Relaxed structures: I4/mmm Ca4Sb2O(001) on R-3m MgCN2(01-12)

3 cells of Ca4Sb2O(001) on 4 of MgCN2(01-12), with [1-10] along [2-1-10]; the film is strained by +2.0% and −2.0% in the plane and +0.2% along its normal. The learned potential PET-MAD placed the film on the substrate, for up to three pairs of terminations. DFT then relaxed up to 6 Å on each side of the interface, with the rest of the substrate held and the rest of the film rigid, and the same atoms of each slab alone.

The interface (28 C, 36 Ca, 28 Mg, 56 N, 9 O and 18 Sb atoms), relaxed in r2SCAN+rVV10:
175
Lattice="-6.4857 0 0 -3.2429 -10.1284 0 0 0 53.76" pbc="T T F"
N -8.109 -7.65 6.579
N -4.866 -7.65 6.579
N -4.866 -2.586 6.579
N -1.623 -2.586 6.579
C -8.107 -8.814 6.904
C -4.864 -8.814 6.904
C -4.864 -3.75 6.904
C -1.621 -3.75 6.904
Mg -6.487 -6.347 7.018
Mg -3.244 -6.347 7.018
Mg -6.487 -1.283 7.018
Mg -3.244 -1.283 7.018
N -8.108 -9.995 7.272
N -4.865 -9.995 7.272
N -4.865 -4.931 7.272
N -1.622 -4.931 7.272
N -6.487 -6.572 9.15
N -3.244 -6.572 9.15
N -6.487 -1.508 9.15
N -3.244 -1.508 9.15
Mg -8.108 -5.183 9.513
Mg -4.866 -5.183 9.513
Mg -4.866 -0.119 9.513
Mg -1.623 -0.119 9.513
C -6.487 -7.718 9.564
C -3.244 -7.718 9.564
C -6.487 -2.654 9.564
C -3.244 -2.654 9.564
N -6.486 -8.866 9.976
N -3.243 -8.866 9.976
N -6.486 -3.801 9.976
N -3.243 -3.801 9.976
N -8.107 -5.547 11.695
N -4.864 -5.547 11.695
N -4.864 -0.482 11.695
N -1.621 -0.482 11.695
Mg -6.486 -9.217 12.149
Mg -3.243 -9.217 12.149
C -8.107 -6.685 12.149
C -4.864 -6.685 12.149
Mg -6.486 -4.153 12.149
Mg -3.243 -4.153 12.149
C -4.864 -1.621 12.149
C -1.621 -1.621 12.149
N -8.107 -7.824 12.602
N -4.864 -7.824 12.602
N -4.864 -2.76 12.602
N -1.621 -2.76 12.602
N -6.486 -9.572 14.305
N -3.243 -9.572 14.305
N -6.486 -4.508 14.305
N -3.243 -4.508 14.305
Mg -8.107 -8.179 14.758
Mg -4.864 -8.179 14.758
C -6.486 -5.647 14.758
C -3.243 -5.647 14.758
Mg -4.864 -3.115 14.758
Mg -1.621 -3.115 14.758
C -6.486 -0.583 14.758
C -3.243 -0.583 14.758
N -6.486 -6.786 15.211
N -3.243 -6.786 15.211
N -6.486 -1.721 15.211
N -3.243 -1.721 15.211
N -8.107 -8.534 16.914
N -4.864 -8.534 16.914
N -4.864 -3.47 16.914
N -1.621 -3.47 16.914
C -8.107 -9.673 17.367
C -4.864 -9.673 17.367
Mg -6.486 -7.141 17.367
Mg -3.243 -7.141 17.367
C -4.864 -4.609 17.367
C -1.621 -4.609 17.367
Mg -6.486 -2.077 17.367
Mg -3.243 -2.077 17.367
N -8.107 -5.747 17.82
N -4.864 -5.747 17.82
N -4.864 -0.683 17.82
N -1.621 -0.683 17.82
N -6.504 -7.435 19.563
N -3.223 -7.435 19.562
N -6.489 -2.448 19.568
N -3.24 -2.449 19.568
C -6.492 -8.602 19.937
C -3.236 -8.602 19.935
Mg -8.106 -6.05 19.896
C -6.498 -3.585 20.017
C -3.229 -3.586 20.018
Mg -4.864 -1.026 19.979
Mg -1.622 -1.017 20.003
Mg -4.863 -6.087 20.057
N -6.474 -9.758 20.312
N -3.254 -9.759 20.309
N -6.501 -4.726 20.466
N -3.223 -4.726 20.467
N -4.861 -6.341 22.246
N -4.865 -1.229 22.166
N -1.621 -1.093 22.226
Mg -6.516 -9.892 22.498
Mg -3.211 -9.892 22.489
N -8.107 -8.504 22.457
C -1.62 -2.312 22.451
N -1.619 -3.498 22.637
C -4.862 -2.361 22.633
C -4.86 -7.473 22.725
Mg -3.252 -4.85 22.691
Mg -6.469 -4.846 22.686
C -8.103 -7.351 22.8
N -8.1 -6.157 23.14
N -4.859 -3.483 23.121
N -4.86 -8.619 23.159
Ca -4.848 -9.382 25.628
Ca -4.847 -2.802 25.625
Ca -8.09 -6.118 25.678
Sb -8.089 -9.547 25.867
Sb -4.845 -6.066 25.975
Sb -1.603 -2.734 26.009
O -4.845 -9.468 28.165
Ca -6.466 -7.799 28.242
Ca -3.224 -7.799 28.241
O -8.088 -6.129 28.197
O -4.845 -2.735 28.246
Ca -6.469 -1.055 28.218
Ca -3.221 -1.055 28.219
Ca -6.469 -4.413 28.254
Ca -3.221 -4.413 28.254
Sb -8.087 -9.491 30.505
Sb -4.844 -6.115 30.505
Sb -1.601 -2.739 30.505
Ca -4.844 -9.491 30.928
Ca -8.087 -6.115 30.928
Ca -4.844 -2.739 30.928
Ca -8.087 -9.491 33.688
Ca -4.844 -6.115 33.688
Ca -1.601 -2.739 33.688
Sb -4.844 -9.491 34.111
Sb -8.087 -6.115 34.111
Sb -4.844 -2.739 34.111
O -8.087 -9.491 36.379
Ca -6.466 -7.803 36.379
Ca -3.223 -7.803 36.379
O -4.844 -6.115 36.379
Ca -6.466 -4.427 36.379
Ca -3.223 -4.427 36.379
O -1.601 -2.739 36.379
Ca -6.466 -1.05 36.379
Ca -3.223 -1.05 36.379
Sb -4.844 -9.491 38.648
Sb -8.087 -6.115 38.648
Sb -4.844 -2.739 38.648
Ca -8.087 -9.491 39.071
Ca -4.844 -6.115 39.071
Ca -1.601 -2.739 39.071
Ca -4.844 -9.491 41.83
Ca -8.087 -6.115 41.83
Ca -4.844 -2.739 41.83
Sb -8.087 -9.491 42.253
Sb -4.844 -6.115 42.253
Sb -1.601 -2.739 42.253
Ca -6.465 -7.804 44.52
Ca -3.222 -7.805 44.519
Ca -6.465 -4.429 44.519
Ca -3.222 -4.428 44.52
Ca -6.465 -1.052 44.52
Ca -3.222 -1.052 44.519
O -4.844 -9.491 44.576
O -8.087 -6.115 44.576
O -4.844 -2.739 44.576
Sb -8.087 -9.492 46.81
Sb -4.844 -6.116 46.81
Sb -1.601 -2.74 46.81
Ca -4.842 -9.491 47.043
Ca -8.085 -6.115 47.043
Ca -4.842 -2.739 47.043

The strained slab of I4/mmm Ca4Sb2O(001) alone (36 Ca, 9 O and 18 Sb atoms), relaxed in r2SCAN+rVV10:
63
Lattice="-6.4857 0 0 -3.2429 -10.1284 0 0 0 34.56" pbc="T T F"
Ca -4.824 -9.561 6.606
Ca -8.067 -6.184 6.608
Ca -4.824 -2.805 6.608
Sb -8.069 -9.56 6.847
Sb -4.826 -6.183 6.846
Sb -1.583 -2.806 6.847
O -4.825 -9.559 9.079
Ca -6.445 -7.873 9.139
Ca -3.203 -7.872 9.138
O -8.068 -6.184 9.074
Ca -6.445 -4.496 9.138
Ca -3.204 -4.497 9.139
O -4.825 -2.807 9.078
Ca -6.447 -1.12 9.141
Ca -3.203 -1.12 9.141
Sb -8.068 -9.559 11.416
Sb -4.825 -6.183 11.416
Sb -1.583 -2.806 11.416
Ca -4.825 -9.559 11.839
Ca -8.068 -6.183 11.839
Ca -4.825 -2.806 11.839
Ca -8.068 -9.559 14.599
Ca -4.825 -6.183 14.599
Ca -1.583 -2.806 14.599
Sb -4.825 -9.559 15.022
Sb -8.068 -6.183 15.022
Sb -4.825 -2.806 15.022
O -8.068 -9.559 17.29
Ca -6.447 -7.87 17.29
Ca -3.204 -7.87 17.29
O -4.825 -6.183 17.29
Ca -6.447 -4.494 17.29
Ca -3.204 -4.494 17.29
O -1.583 -2.806 17.29
Ca -6.447 -1.118 17.29
Ca -3.204 -1.118 17.29
Sb -4.825 -9.559 19.559
Sb -8.068 -6.183 19.559
Sb -4.825 -2.806 19.559
Ca -8.068 -9.559 19.982
Ca -4.825 -6.183 19.982
Ca -1.583 -2.806 19.982
Ca -4.825 -9.559 22.741
Ca -8.068 -6.183 22.741
Ca -4.825 -2.806 22.741
Sb -8.068 -9.559 23.164
Sb -4.825 -6.183 23.164
Sb -1.583 -2.806 23.164
Ca -6.446 -7.872 25.43
Ca -3.203 -7.873 25.43
Ca -6.446 -4.496 25.43
Ca -3.203 -4.495 25.43
Ca -6.446 -1.119 25.43
Ca -3.203 -1.12 25.43
O -4.825 -9.559 25.487
O -8.068 -6.183 25.487
O -4.825 -2.806 25.487
Sb -8.068 -9.56 27.721
Sb -4.825 -6.184 27.721
Sb -1.582 -2.807 27.721
Ca -4.823 -9.559 27.954
Ca -8.066 -6.183 27.954
Ca -4.823 -2.807 27.954
